Relaxed point defects in Ag2CdSnSSe3 (P1)

Each is one defect in a periodic cell, named by the atoms that it adds and removes. Nearby atoms may have rearranged, and its site needn't be the most stable one. Unless it was free, the lattice is the bulk crystal's, which may come from another functional.

One interstitial Cd atom (Ag12Cd7S6Se18Sn6, charge +2), relaxed in r2SCAN+rVV10:
49
Lattice="-9.199 2.9993 5.7662 -9.2081 3.0247 -5.7939 0.0537 -11.8872 0.028" pbc="T T T"
Se -10.641 -4.484 -4.415
S -7.492 -1.49 -4.415
S -7.256 -7.385 -4.292
Se -10.906 1.335 -4.316
Ag -9.166 -6.291 -3.148
Ag -9.239 -0.39 -3.122
Cd -6.123 -3.013 -2.864
Cd -12.29 3.105 -2.859
Cd -5.984 -9.086 -2.799
Cd -12.125 -3.047 -2.765
Se -7.922 -4.465 -1.63
Se -13.985 1.528 -1.591
Se -7.957 1.484 -1.601
Se -4.638 -7.323 -1.383
Se -13.903 -4.469 -1.448
Se -10.76 -7.261 -1.318
Se -10.783 -1.359 -1.271
Se -4.728 -1.462 -1.235
Sn -9.175 -8.793 -0.063
Sn -3.137 -8.804 0.008
Ag -6.313 -5.646 0.002
Ag -18.329 -4.502 -0.009
Sn -9.217 -2.945 -0.044
Sn -15.191 -2.85 0.035
Sn -15.335 2.977 0
Ag -0.242 -5.451 0.123
Sn -3.35 -3.137 0.131
Ag -6.347 0.377 0.108
Ag -12.327 0.482 0.158
Ag -12.282 -5.622 0.254
S -4.389 -10.405 1.332
Se -7.418 -1.772 1.337
Se -7.601 -7.471 1.42
S -10.426 1.547 1.416
Se -13.688 4.289 1.44
S -4.521 -4.715 1.482
S -10.504 -4.362 1.466
Se -13.648 -1.431 1.456
Ag -5.974 -9.079 2.64
Cd -8.74 0.001 2.595
Ag -12.33 2.364 2.717
Ag -12.12 -3.117 2.833
Cd -9.032 -5.856 2.898
Ag -6.089 -3.488 2.937
Se -10.986 -7.329 4.122
Se -10.873 -1.111 4.2
Se -7.577 1.591 4.398
Se -7.74 -4.418 4.671
Cd -10.253 1.859 4.713

One interstitial Cd atom (Ag12Cd7S6Se18Sn6, charge +1, atomic moments summing to 0.7 μB), loosely relaxed in r2SCAN+rVV10:
49
Lattice="-9.199 2.9993 5.7662 -9.2081 3.0247 -5.7939 0.0537 -11.8872 0.028" pbc="T T T"
Ag -9.312 -2.448 -5.574
Se -10.68 -4.488 -4.373
S -7.322 -1.537 -4.415
Se -10.804 1.302 -4.36
S -7.288 -7.344 -4.309
Ag -9.16 -0.492 -3.235
Ag -9.18 -6.27 -3.052
Cd -6.003 -3.049 -2.853
Cd -12.242 3.008 -2.871
Cd -6.071 -9.131 -2.833
Cd -12.186 -3.027 -2.754
Se -13.923 1.414 -1.661
Se -7.878 -4.419 -1.613
Se -7.987 1.407 -1.607
Se -13.934 -4.519 -1.484
Se -4.816 -7.319 -1.372
Se -10.763 -1.341 -1.356
Se -10.769 -7.322 -1.288
Se -4.687 -1.483 -1.177
Sn -9.184 -2.867 -0.071
Sn -15.243 3.01 -0.087
Sn -9.25 3.003 -0.065
Sn -3.234 -8.72 0.027
Sn -3.209 -3.163 0.048
Sn -15.129 -2.876 0.044
Ag -6.342 -5.569 0.105
Ag -12.286 0.444 0.079
Ag -6.327 0.421 0.135
Ag -12.295 -5.605 0.267
S -4.35 -10.423 1.357
Se -7.535 -7.574 1.382
S -10.415 -4.39 1.388
Se -7.558 -1.592 1.411
Se -13.552 -1.488 1.446
S -10.504 1.517 1.422
S -4.468 -4.65 1.46
Se -13.65 4.335 1.499
Ag -6.061 -9.306 2.727
Ag -12.275 -3.478 2.684
Cd -8.87 -5.836 2.775
Ag -6.179 -3.415 2.756
Ag -12.283 2.463 2.822
Cd -9.165 -0.161 2.892
Se -11.03 -7.077 4.048
Se -10.981 -1.574 4.232
Se -7.769 1.513 4.393
Se -7.665 -4.423 4.654
Cd -10.179 2.441 4.907
Ag -9.115 -6.904 5.723

One interstitial Sn atom (Ag12Cd6S6Se18Sn7, charge +4), relaxed in r2SCAN+rVV10:
49
Lattice="-9.199 2.9993 5.7662 -9.2081 3.0247 -5.7939 0.0537 -11.8872 0.028" pbc="T T T"
Ag -9.116 -7.691 -5.736
Se -10.634 -4.463 -4.362
S -7.482 -1.513 -4.39
S -7.249 -7.494 -4.266
Se -10.953 1.31 -4.341
Ag -9.138 -6.314 -3.208
Ag -9.248 -0.347 -3.179
Cd -6.106 -3.066 -2.878
Cd -12.266 3.176 -2.824
Cd -5.95 -9.129 -2.725
Cd -12.172 -3.106 -2.709
Se -7.893 -4.526 -1.655
Se -13.902 1.52 -1.561
Se -7.95 1.451 -1.568
Se -13.902 -4.564 -1.376
Se -4.639 -7.307 -1.337
Se -10.728 -7.2 -1.313
Se -4.721 -1.473 -1.252
Se -10.757 -1.376 -1.326
Sn -9.156 -8.755 -0.094
Sn -9.192 -2.975 -0.111
Ag -6.326 -5.663 0.032
Sn -15.285 2.904 0.041
Sn -3.127 -8.771 0.053
Sn -15.219 -2.922 0.073
Ag -6.275 0.338 0.087
Ag -0.278 -5.424 0.184
Sn -3.489 -3.23 0.19
Ag -12.276 0.34 0.16
Ag -12.242 -5.647 0.343
Se -7.325 -1.882 1.26
S -4.387 -10.396 1.355
Se -7.597 -7.486 1.448
S -10.443 1.556 1.367
S -10.464 -4.325 1.472
Se -13.635 -1.49 1.457
Se -13.643 4.24 1.489
S -4.627 -4.73 1.617
Cd -8.467 0.178 2.179
Ag -5.987 -9.083 2.665
Ag -12.145 -3.194 2.827
Cd -8.986 -5.81 2.901
Ag -12.213 2.502 2.869
Ag -6.131 -3.421 3.103
Se -10.928 -7.27 4.187
Se -10.91 -1.102 4.255
Se -7.616 1.507 4.367
Sn -10.3 1.582 4.65
Se -7.764 -4.443 4.767

One interstitial Sn atom (Ag12Cd6S6Se18Sn7, charge +2), loosely relaxed in r2SCAN+rVV10:
49
Lattice="-9.199 2.9993 5.7662 -9.2081 3.0247 -5.7939 0.0537 -11.8872 0.028" pbc="T T T"
Ag -9.127 -8.398 -5.625
Ag -9.175 -2.559 -5.608
S -7.413 -1.269 -4.424
S -7.356 -7.262 -4.291
Se -10.553 -4.492 -4.342
Se -10.469 1.613 -4.242
Cd -6.174 -9.098 -2.992
Ag -9.22 -6.372 -2.965
Cd -5.897 -2.699 -3
Ag -9.237 -0.413 -3.013
Cd -12.069 -3.015 -2.758
Cd -12.146 2.987 -2.725
Se -8.195 -3.844 -1.947
Se -14.036 1.539 -1.628
Se -13.954 -4.396 -1.549
Se -7.886 1.451 -1.501
Se -4.508 -7.704 -1.384
Se -10.948 -1.191 -1.233
Se -10.741 -7.287 -1.118
Se -4.615 -1.354 -1.13
Sn -5.092 -5.118 -0.942
Ag -7.805 -5.734 -0.364
Sn -15.307 3.166 -0.14
Sn -15.268 -2.828 -0.028
Sn -9.274 -2.612 0.03
Sn -9.217 2.985 0.042
Sn -2.826 -9.008 0.064
Sn -2.832 -2.724 0.098
Ag -12.467 0.622 0.221
Ag -12.343 -5.363 0.253
Ag -6.22 0.513 0.255
Se -13.68 4.439 1.348
Se -7.492 -7.456 1.415
S -4.14 -4.415 1.394
S -10.393 -4.323 1.396
Se -13.648 -1.486 1.438
S -4.19 -10.437 1.454
Se -7.504 -1.514 1.459
S -10.499 1.515 1.474
Ag -6.048 -3.434 2.586
Ag -5.954 -9.309 2.678
Ag -12.341 2.584 2.713
Ag -12.155 -3.272 2.793
Cd -9.05 -5.913 2.969
Cd -9.065 -0.013 2.955
Se -10.795 -7.469 4.173
Se -10.864 -1.406 4.32
Se -7.694 1.688 4.416
Se -7.619 -4.309 4.47

One interstitial Sn atom (Ag12Cd6S6Se18Sn7, charge +3, atomic moments summing to 0.7 μB), relaxed in r2SCAN+rVV10:
49
Lattice="-9.199 2.9993 5.7662 -9.2081 3.0247 -5.7939 0.0537 -11.8872 0.028" pbc="T T T"
Ag -9.433 -2.417 -5.597
Se -10.649 -4.469 -4.365
S -7.42 -1.538 -4.394
S -7.279 -7.478 -4.305
Se -10.946 1.267 -4.279
Ag -9.159 -6.324 -3.188
Ag -9.18 -0.386 -3.179
Cd -12.268 3.171 -2.871
Cd -5.964 -9.121 -2.781
Cd -6.095 -3.078 -2.831
Cd -12.151 -3.076 -2.708
Se -7.924 -4.512 -1.638
Se -13.887 1.497 -1.612
Se -7.933 1.453 -1.582
Se -4.684 -7.289 -1.374
Se -13.905 -4.525 -1.4
Se -10.74 -7.231 -1.312
Se -10.729 -1.367 -1.321
Se -4.706 -1.492 -1.225
Sn -9.166 -8.789 -0.09
Sn -9.2 -2.966 -0.067
Sn -3.171 -8.728 0.04
Ag -6.359 -5.681 0.033
Sn -15.233 2.882 0.018
Sn -15.208 -2.902 0.073
Ag -6.312 0.317 0.109
Ag -12.274 0.352 0.124
Sn -3.437 -3.238 0.177
Ag -12.251 -5.627 0.303
S -4.404 -10.385 1.335
Se -7.356 -1.865 1.321
S -10.437 1.53 1.358
Se -7.622 -7.506 1.462
S -10.483 -4.336 1.484
Se -13.636 -1.475 1.461
Se -13.64 4.253 1.465
S -4.599 -4.763 1.566
Cd -8.505 0.167 2.305
Ag -5.997 -9.105 2.685
Ag -12.13 -3.153 2.849
Ag -12.244 2.47 2.827
Cd -9.018 -5.832 2.91
Ag -6.097 -3.483 3.071
Se -11.016 -7.216 4.164
Se -10.862 -1.117 4.272
Se -7.551 1.489 4.441
Se -7.76 -4.45 4.748
Sn -10.274 1.667 4.701
Ag -9.145 -7.577 5.772

One interstitial Sn atom (Ag12Cd6S6Se18Sn7, charge +1, atomic moments summing to 0.6 μB), loosely relaxed in r2SCAN+rVV10:
49
Lattice="-9.199 2.9993 5.7662 -9.2081 3.0247 -5.7939 0.0537 -11.8872 0.028" pbc="T T T"
Ag -9.118 -8.426 -5.615
Ag -9.151 -2.579 -5.587
S -7.395 -1.27 -4.404
S -7.354 -7.265 -4.309
Se -10.524 -4.494 -4.32
Se -10.497 1.584 -4.275
Cd -6.161 -9.062 -2.964
Ag -9.211 -6.397 -2.962
Ag -9.252 -0.421 -3.023
Cd -5.904 -2.71 -2.945
Cd -12.048 -3.013 -2.756
Cd -12.151 2.976 -2.743
Se -8.257 -3.814 -1.99
Se -13.931 -4.409 -1.557
Se -14.028 1.536 -1.613
Se -7.895 1.447 -1.518
Se -4.526 -7.68 -1.358
Se -10.96 -1.173 -1.223
Se -10.742 -7.314 -1.122
Se -4.625 -1.306 -1.113
Sn -5.143 -5.083 -0.924
Ag -7.783 -5.695 -0.367
Sn -15.266 -2.826 -0.057
Sn -15.3 3.17 -0.126
Sn -2.806 -9.004 0.034
Sn -9.283 -2.622 0.019
Sn -2.863 -2.766 0.054
Sn -9.215 2.967 0.062
Ag -12.324 -5.388 0.235
Ag -6.239 0.538 0.26
Ag -12.481 0.617 0.254
S -4.179 -10.455 1.438
Se -7.512 -7.459 1.411
S -4.126 -4.419 1.417
S -10.419 -4.307 1.403
Se -13.681 -1.485 1.434
Se -7.509 -1.514 1.446
Se -13.682 4.454 1.362
S -10.509 1.496 1.493
Ag -6.035 -3.423 2.577
Ag -5.931 -9.293 2.656
Ag -12.345 2.601 2.729
Ag -12.192 -3.249 2.807
Cd -9.057 -5.909 2.949
Cd -9.049 -0.014 2.967
Se -10.746 -7.501 4.161
Se -10.809 -1.428 4.32
Se -7.626 -4.303 4.444
Se -7.666 1.697 4.402

S in place of one Ag atom (Ag11Cd6S7Se18Sn6, charge +3), loosely relaxed in r2SCAN+rVV10:
48
Lattice="-9.199 2.9993 5.7662 -9.2081 3.0247 -5.7939 0.0537 -11.8872 0.028" pbc="T T T"
Ag -9.316 -8.486 -5.618
Ag -9.12 -2.743 -5.635
Se -10.759 1.436 -4.455
S -7.415 -7.421 -4.388
Se -10.652 -4.467 -4.36
S -7.54 -1.334 -4.383
Ag -9.215 -6.325 -3.18
Ag -9.277 -0.185 -3.058
Cd -6.279 -2.969 -2.852
Cd -12.286 3.007 -2.886
Cd -6.019 -8.902 -2.81
Cd -12.196 -2.961 -2.837
Se -14.027 1.532 -1.557
Se -8.01 -4.475 -1.534
Se -7.829 1.496 -1.545
Se -13.808 -4.479 -1.407
Se -4.685 -1.457 -1.382
Se -10.73 -7.327 -1.312
Se -10.852 -1.278 -1.294
Se -4.675 -7.252 -1.24
Sn -3.166 -2.983 -0.052
Sn -9.122 -2.681 -0.15
Sn -9.138 -8.847 -0.017
Sn -3.098 -8.832 0.031
Sn -15.241 -2.932 0.022
Sn -15.353 3.111 -0.046
Ag -6.296 -5.55 0.129
Ag -6.082 0.424 0.065
Ag -12.418 0.469 0.204
Ag -12.075 -5.589 0.254
Se -7.451 -1.516 1.336
S -4.379 -4.509 1.363
S -10.491 1.565 1.39
Se -13.747 4.465 1.404
S -4.397 -10.276 1.502
Se -7.585 -7.444 1.453
Se -13.799 -1.397 1.463
S -10.357 -4.274 1.6
Ag -12.357 2.588 2.582
Ag -6.085 -3.323 2.685
S -11.689 -3.185 2.697
Cd -9.003 0.048 2.758
Ag -6.135 -9.161 2.861
Cd -9.092 -6.213 3.216
Se -10.703 -1.592 4.205
Se -11.064 -7.481 4.278
Se -7.602 -4.459 4.447
Se -7.81 1.576 4.501

S in place of one Ag atom (Ag11Cd6S7Se18Sn6, charge +1), loosely relaxed in r2SCAN+rVV10:
48
Lattice="-9.199 2.9993 5.7662 -9.2081 3.0247 -5.7939 0.0537 -11.8872 0.028" pbc="T T T"
Ag -9.298 -2.501 -5.564
Se -10.823 1.664 -4.489
S -7.292 -7.404 -4.412
S -7.388 -1.446 -4.361
Se -10.6 -4.515 -4.33
Ag -9.19 -0.184 -3.241
Ag -9.06 -6.35 -3.117
Cd -5.962 -8.946 -2.91
Cd -6.115 -3.05 -2.847
Cd -12.114 -2.931 -2.845
Cd -12.324 3.168 -2.764
Se -13.905 -4.364 -1.565
Se -13.908 1.438 -1.592
Se -7.838 1.541 -1.626
Se -7.859 -4.474 -1.51
Se -10.682 -1.294 -1.376
Se -10.67 -7.267 -1.281
Se -4.65 -7.288 -1.308
Se -4.704 -1.407 -1.326
Sn -3.129 -2.991 -0.149
Sn -9.111 -8.841 -0.025
Sn -15.231 -2.867 0.014
Sn -9.144 -2.851 -0.024
Sn -15.217 2.98 -0.032
S -0.713 -11.456 0.063
Ag -12.297 -5.512 0.144
Ag -6.268 0.4 0.118
Ag -12.209 0.458 0.146
Sn -3.185 -8.742 0.151
Ag -6.188 -5.543 0.205
S -10.457 -4.376 1.405
S -4.315 -4.399 1.433
Se -7.529 -1.542 1.444
Se -13.654 -1.427 1.406
S -10.352 1.512 1.423
Se -13.619 4.382 1.398
S -4.471 -10.31 1.489
Se -7.512 -7.523 1.466
Ag -12.313 2.383 2.559
Ag -12.244 -3.272 2.669
Cd -8.978 -5.883 2.849
Ag -6.171 -3.407 2.753
Ag -6.176 -9.293 2.964
Cd -8.966 0.02 3.02
Se -10.853 -1.472 4.189
Se -11.149 -7.452 4.318
Se -7.723 -4.403 4.581
Se -7.681 1.51 4.735

S in place of one Ag atom (Ag11Cd6S7Se18Sn6, charge +2, atomic moments summing to 0.7 μB), loosely relaxed in r2SCAN+rVV10:
48
Lattice="-9.199 2.9993 5.7662 -9.2081 3.0247 -5.7939 0.0537 -11.8872 0.028" pbc="T T T"
Ag -9.334 -8.454 -5.634
Ag -9.084 -2.739 -5.595
Se -10.757 1.435 -4.468
S -7.42 -7.425 -4.396
Se -10.653 -4.475 -4.361
S -7.526 -1.297 -4.355
Ag -9.228 -6.351 -3.167
Ag -9.306 -0.203 -3.032
Cd -6.27 -2.958 -2.874
Cd -12.284 2.993 -2.905
Cd -6.02 -8.9 -2.819
Cd -12.185 -2.968 -2.837
Se -7.996 -4.474 -1.556
Se -14.043 1.541 -1.564
Se -7.839 1.504 -1.554
Se -13.822 -4.456 -1.405
Se -4.694 -1.462 -1.363
Se -10.747 -7.345 -1.299
Se -4.692 -7.242 -1.255
Se -10.875 -1.296 -1.26
Sn -9.111 -2.694 -0.157
Sn -3.155 -2.989 -0.062
Sn -9.139 -8.852 -0.009
Sn -3.113 -8.802 0.021
Sn -15.256 -2.912 0.033
Sn -15.355 3.129 -0.046
Ag -6.298 -5.526 0.133
Ag -6.092 0.439 0.078
Ag -12.453 0.472 0.213
Ag -12.073 -5.574 0.252
Se -7.463 -1.514 1.344
Se -7.585 -7.447 1.45
S -4.366 -4.514 1.364
S -10.5 1.542 1.375
Se -13.737 4.464 1.404
S -4.384 -10.27 1.498
Se -13.809 -1.416 1.487
S -10.282 -4.306 1.561
Ag -12.356 2.562 2.592
Ag -6.082 -3.337 2.673
S -11.606 -3.207 2.659
Cd -9.024 0.037 2.778
Ag -6.122 -9.158 2.864
Cd -9.087 -6.231 3.211
Se -10.686 -1.583 4.237
Se -11.09 -7.455 4.261
Se -7.616 -4.46 4.44
Se -7.809 1.585 4.497

S in place of one Cd atom (Ag12Cd5S7Se18Sn6, charge +2), relaxed in r2SCAN+rVV10:
48
Lattice="-9.199 2.9993 5.7662 -9.2081 3.0247 -5.7939 0.0537 -11.8872 0.028" pbc="T T T"
Ag -9.122 -8.516 -5.631
Ag -9.262 -2.587 -5.552
Se -10.721 -4.496 -4.393
S -7.571 -1.321 -4.35
Se -10.755 1.583 -4.405
S -7.448 -7.259 -4.272
Ag -9.299 -0.163 -3.078
Ag -9.214 -6.09 -2.952
Cd -6.082 -8.904 -2.852
S -5.733 -3.169 -2.941
Cd -12.237 -3.001 -2.851
Cd -12.313 3.019 -2.798
Se -4.676 -1.696 -1.64
Se -7.895 1.541 -1.563
Se -13.978 -4.407 -1.456
Se -14.007 1.492 -1.486
Se -7.767 -4.501 -1.443
Se -4.643 -7.367 -1.28
Se -10.768 -7.277 -1.272
Se -10.788 -1.424 -1.317
Sn -3.059 -8.93 -0.041
Sn -9.13 -8.778 0.002
Sn -2.991 -3.017 0.026
Sn -15.362 -2.855 0.008
Sn -9.169 -2.917 -0.018
Sn -15.413 3.061 -0.026
Ag -6.25 0.304 0.051
Ag -12.199 0.43 0.056
Ag -12.314 -5.599 0.198
Ag -6.126 -5.62 0.199
S -4.432 1.416 1.302
S -10.525 -4.364 1.415
Se -7.573 -1.538 1.405
S -10.494 1.609 1.396
Se -13.806 4.442 1.407
Se -7.564 -7.446 1.493
S -4.359 -4.395 1.459
Se -13.535 -1.403 1.478
Ag -12.273 2.761 2.649
Ag -6.023 -9.25 2.666
Ag -12.2 -3.275 2.834
Ag -6.143 -3.301 2.756
Cd -9.159 -5.927 2.938
Cd -9.09 0.052 2.871
Se -10.803 -1.469 4.248
Se -10.85 -7.466 4.264
Se -7.684 1.625 4.427
Se -7.714 -4.351 4.521

S in place of one Cd atom (Ag12Cd5S7Se18Sn6, charge +1, atomic moments summing to 0.7 μB), loosely relaxed in r2SCAN+rVV10:
48
Lattice="-9.199 2.9993 5.7662 -9.2081 3.0247 -5.7939 0.0537 -11.8872 0.028" pbc="T T T"
Ag -9.125 -8.496 -5.613
Ag -9.233 -2.534 -5.575
Se -10.704 -4.46 -4.395
Se -10.723 1.563 -4.38
S -7.409 -7.245 -4.286
S -7.459 -1.416 -4.315
Ag -9.258 -0.263 -3.14
Ag -9.206 -6.115 -2.996
Cd -12.231 -2.973 -2.85
Cd -6.083 -8.911 -2.842
Cd -12.306 3.006 -2.805
S -5.614 -3.433 -2.714
Se -4.69 -1.722 -1.61
Se -7.912 1.516 -1.582
Se -13.974 -4.406 -1.484
Se -14.054 1.534 -1.52
Se -7.849 -4.442 -1.437
Se -4.672 -7.358 -1.25
Se -10.759 -7.297 -1.289
Se -10.806 -1.375 -1.314
Sn -3.055 -8.899 -0.024
Sn -9.13 -8.793 -0.008
Sn -2.987 -2.981 0.01
Sn -9.223 -2.888 0.003
Sn -15.308 -2.823 0.006
Ag -12.234 0.522 0.026
Sn -15.46 3.057 0.001
Ag -6.266 0.331 0.071
Ag -12.288 -5.583 0.164
Ag -6.168 -5.553 0.204
S -4.422 1.421 1.303
S -10.524 -4.373 1.447
S -4.35 -4.384 1.442
Se -13.461 -1.454 1.372
Se -7.597 -1.522 1.412
S -10.502 1.62 1.403
Se -13.819 4.465 1.377
Se -7.557 -7.451 1.473
Ag -12.309 2.772 2.642
Ag -6.019 -9.251 2.669
Ag -6.151 -3.31 2.733
Ag -12.249 -3.304 2.825
Cd -9.142 -5.947 2.947
Cd -9.114 0.053 2.894
Se -10.837 -1.469 4.232
Se -10.871 -7.457 4.272
Se -7.701 1.642 4.43
Se -7.71 -4.358 4.521

S in place of one Sn atom (Ag12Cd6S7Se18Sn5, charge +2), relaxed in r2SCAN+rVV10:
48
Lattice="-9.199 2.9993 5.7662 -9.2081 3.0247 -5.7939 0.0537 -11.8872 0.028" pbc="T T T"
Ag -9.19 -2.635 -5.693
Ag -9.101 -8.678 -5.526
Se -10.727 -4.395 -4.357
S -7.465 -1.389 -4.389
Se -10.736 1.456 -4.395
S -7.652 -7.416 -4.117
Ag -9.318 -6.13 -3.06
Ag -9.203 -0.219 -3.067
Cd -6.144 -3.052 -2.967
Cd -12.239 -2.835 -2.87
Cd -12.306 3.018 -2.935
Cd -6.163 -8.938 -2.83
Se -7.8 -4.486 -1.528
Se -13.949 1.512 -1.52
Se -4.594 -7.382 -1.37
Se -13.949 -4.28 -1.361
Se -4.646 -1.516 -1.43
Se -7.841 1.428 -1.432
Se -10.769 -7.358 -1.314
Se -10.714 -1.384 -1.295
Sn -3.064 -2.983 -0.086
Sn -9.148 -8.857 0.035
Sn -3.042 -8.882 -0.014
S -15.187 -2.901 -0.036
Sn -9.12 -2.928 0.001
Sn -15.31 3.08 -0.03
Ag -6.093 -5.683 0.072
Ag -6.041 0.238 0.097
Ag -12.187 0.423 0.078
Ag -12.183 -5.601 0.189
Se -13.799 -1.56 1.099
Se -13.712 -7.381 1.438
Se -7.611 -7.396 1.442
S -4.421 -4.385 1.387
Se -7.556 -1.528 1.436
S -4.409 -10.259 1.477
S -10.455 -4.333 1.492
S -10.527 1.6 1.478
Ag -12.359 -3.155 2.602
Ag -12.29 2.791 2.717
Ag -6.075 -9.009 2.822
Ag -6.145 -3.294 2.77
Cd -9.14 -0.019 2.911
Cd -9.111 -5.918 3.035
Se -10.885 -1.547 4.192
Se -10.801 -7.458 4.353
Se -7.687 1.554 4.444
Se -7.446 -4.478 4.619

S in place of one Sn atom (Ag12Cd6S7Se18Sn5, charge +1, atomic moments summing to 0.7 μB), loosely relaxed in r2SCAN+rVV10:
48
Lattice="-9.199 2.9993 5.7662 -9.2081 3.0247 -5.7939 0.0537 -11.8872 0.028" pbc="T T T"
Ag -9.195 -2.629 -5.699
Ag -9.109 -8.67 -5.561
Se -10.716 -4.399 -4.373
S -7.467 -1.386 -4.399
Se -10.741 1.452 -4.392
S -7.636 -7.418 -4.147
Ag -9.194 -0.219 -3.063
Ag -9.315 -6.146 -3.04
Cd -6.154 -3.048 -2.97
Cd -12.228 -2.851 -2.876
Cd -12.29 3.016 -2.924
Cd -6.182 -8.941 -2.826
Se -7.808 -4.485 -1.529
Se -13.951 1.514 -1.526
Se -4.6 -7.386 -1.378
Se -13.925 -4.284 -1.369
Se -4.649 -1.524 -1.423
Se -7.836 1.423 -1.414
Se -10.772 -7.368 -1.286
Se -10.711 -1.402 -1.293
Sn -3.064 -2.983 -0.062
Sn -9.15 -8.859 0.04
Sn -3.04 -8.868 -0.02
S -15.184 -2.896 -0.034
Sn -9.122 -2.931 -0.002
Sn -15.307 3.078 -0.042
Ag -6.099 -5.678 0.074
Ag -6.025 0.235 0.114
Ag -12.176 0.432 0.061
Ag -12.191 -5.589 0.204
Se -13.796 -1.538 1.118
Se -7.605 -7.402 1.449
S -4.421 -4.398 1.393
Se -7.569 -1.526 1.43
Se -13.792 4.504 1.407
S -4.391 -10.257 1.477
S -10.446 -4.34 1.497
S -10.533 1.609 1.483
Ag -12.358 -3.164 2.588
Ag -12.294 2.812 2.732
Ag -6.057 -9.019 2.83
Ag -6.146 -3.286 2.764
Cd -9.157 -0.024 2.903
Cd -9.097 -5.917 3.044
Se -10.902 -1.541 4.193
Se -10.812 -7.441 4.343
Se -7.685 1.538 4.425
Se -7.464 -4.458 4.612

Se in place of one Ag atom (Ag11Cd6S6Se19Sn6, charge +3), loosely relaxed in r2SCAN+rVV10:
48
Lattice="-9.199 2.9993 5.7662 -9.2081 3.0247 -5.7939 0.0537 -11.8872 0.028" pbc="T T T"
Ag -9.254 -2.538 -5.624
S -7.257 -7.422 -4.432
Se -10.602 -4.482 -4.368
Se -10.764 1.448 -4.358
S -7.408 -1.472 -4.327
Ag -9.137 -6.34 -3.212
Ag -9.263 -0.312 -3.228
Cd -12.262 3.048 -2.861
Cd -6.107 -3.058 -2.765
Cd -12.137 -2.97 -2.849
Cd -5.969 -9.071 -2.572
Se -13.928 -4.434 -1.562
Se -7.957 1.469 -1.569
Se -7.908 -4.515 -1.533
Se -13.994 1.542 -1.519
Se -10.722 -7.28 -1.348
Se -4.725 -1.413 -1.27
Se -10.747 -1.347 -1.328
Se -4.663 -7.268 -1.233
Sn -15.185 -2.717 -0.195
Sn -9.179 -8.814 -0.022
Sn -3.079 -8.819 0.034
Sn -3.14 -2.951 -0.014
Sn -9.201 -2.9 -0.008
Se -17.844 -5.594 0.059
Ag -12.251 -5.53 0.11
Ag -12.272 0.375 0.116
Ag -6.276 0.403 0.13
Sn -15.217 3.02 0.138
Ag -6.206 -5.423 0.201
S -4.378 -10.362 1.409
Se -7.597 -7.4 1.4
S -10.504 -4.372 1.43
Se -13.707 -1.475 1.431
Se -7.622 -1.499 1.446
S -10.557 1.638 1.427
Se -13.622 -7.354 1.504
S -4.379 -4.418 1.511
Ag -6.1 -9.114 2.615
Ag -12.284 -3.301 2.706
Ag -6.165 -3.274 2.72
Ag -12.317 2.672 2.787
Cd -9.184 -5.966 2.941
Cd -9.313 -0.05 2.859
Se -10.927 -7.425 4.301
Se -10.952 -1.503 4.275
Se -7.579 1.515 4.418
Se -7.756 -4.34 4.477

Se in place of one Ag atom (Ag11Cd6S6Se19Sn6, charge +1), loosely relaxed in r2SCAN+rVV10:
48
Lattice="-9.199 2.9993 5.7662 -9.2081 3.0247 -5.7939 0.0537 -11.8872 0.028" pbc="T T T"
Ag -9.273 -2.474 -5.624
Se -10.656 -4.429 -4.386
S -7.348 -1.498 -4.382
Se -10.712 1.529 -4.413
S -7.366 -7.279 -4.337
Ag -9.155 -0.331 -3.219
Ag -9.223 -6.22 -3.049
Cd -6.041 -8.983 -2.927
Cd -6.049 -3.034 -2.812
Cd -12.175 -2.936 -2.823
Cd -12.26 3.068 -2.814
Se -13.966 -4.403 -1.569
Se -13.889 1.417 -1.58
Se -7.89 1.51 -1.625
Se -7.839 -4.448 -1.51
Se -10.705 -1.326 -1.358
Se -4.718 -7.306 -1.34
Se -4.662 -1.381 -1.289
Se -10.733 -7.307 -1.238
Sn -3.088 -2.971 -0.109
Sn -9.128 -8.852 -0.01
Sn -9.148 -2.856 -0.009
Sn -15.262 -2.834 -0.038
Sn -15.208 2.959 -0.045
Sn -3.193 -8.73 0.084
Ag -12.312 -5.479 0.14
Ag -6.276 0.441 0.119
Se -0.487 -11.286 0.244
Ag -6.219 -5.557 0.218
Ag -12.202 0.426 0.172
S -4.385 -10.359 1.437
S -10.449 -4.392 1.403
S -4.324 -4.418 1.406
Se -13.666 -1.471 1.401
Se -7.541 -1.514 1.434
Se -13.658 4.411 1.389
Se -7.505 -7.55 1.47
S -10.39 1.533 1.455
Ag -12.291 2.511 2.622
Ag -6.142 -3.372 2.704
Ag -12.263 -3.327 2.665
Ag -6.14 -9.388 2.869
Cd -9.009 -5.935 2.86
Cd -9.002 0.009 3.018
Se -10.891 -1.477 4.166
Se -11.028 -7.338 4.271
Se -7.722 -4.377 4.515
Se -7.648 1.49 4.688
